Relaxed structures from a DFT study of these cases:
- solid C2H8ClNOSi (SMILES C[N+]1(C)O[SiH2-]1Cl); molecular crystal, 2 formula units per primitive cell
- gaseous C2H8ClNOSi (SMILES C[N+]1(C)O[SiH2-]1Cl); 2 formula units per primitive cell

They can include metastable forms, forms that only their symmetry keeps from distorting, and reference structures, such as a clean host or a free molecule. Many lattices were held, and may come from another functional.

The crystal (C2H8ClNOSi), relaxed in rev-vdW-DF2 with the lattice free:
{"group": "P-1", "cell": {"a": 5.657, "b": 6.459, "c": 8.696, "alpha": 101.1, "beta": 102.28, "gamma": 94.56}, "sites": [["C", "2i", 0.2939, 0.7404, 0.039], ["C", "2i", 0.3285, 0.0777, 0.2316], ["Cl", "2i", 0.2856, 0.4075, 0.6384], ["H", "2i", 0.154, 0.4972, 0.2753], ["H", "2i", 0.1797, 0.8451, 0.4777], ["H", "2i", 0.2117, 0.8094, 0.9365], ["H", "2i", 0.2258, 0.5705, 0.0159], ["H", "2i", 0.2576, 0.1568, 0.1327], ["H", "2i", 0.2749, 0.1512, 0.3417], ["H", "2i", 0.4709, 0.9072, 0.7438], ["H", "2i", 0.4936, 0.7578, 0.057], ["N", "2i", 0.2387, 0.8511, 0.1877], ["O", "2i", 0.0346, 0.1754, 0.8327], ["Si", "2i", 0.0586, 0.7012, 0.3211]]}

A free molecule (2 C, 1 Cl, 8 H, 1 N, 1 O and 1 Si atoms), relaxed in rev-vdW-DF2:
14
pbc="F F F"
H 1.497 1.06 1.091
H -0.04 1.946 1.315
H 0.25 0.408 2.21
H -2.108 0.983 0.328
H -1.98 -0.559 -0.568
H -1.82 -0.555 1.223
H 2.013 0.382 -1.455
H -0.059 -0.582 -2.443
Cl 2.098 -2.432 -2.024
O 0.473 -1.105 0.087
C 0.419 0.948 1.261
C -1.605 0.006 0.295
N -0.175 0.238 0.135
Si 1.037 -0.737 -1.454
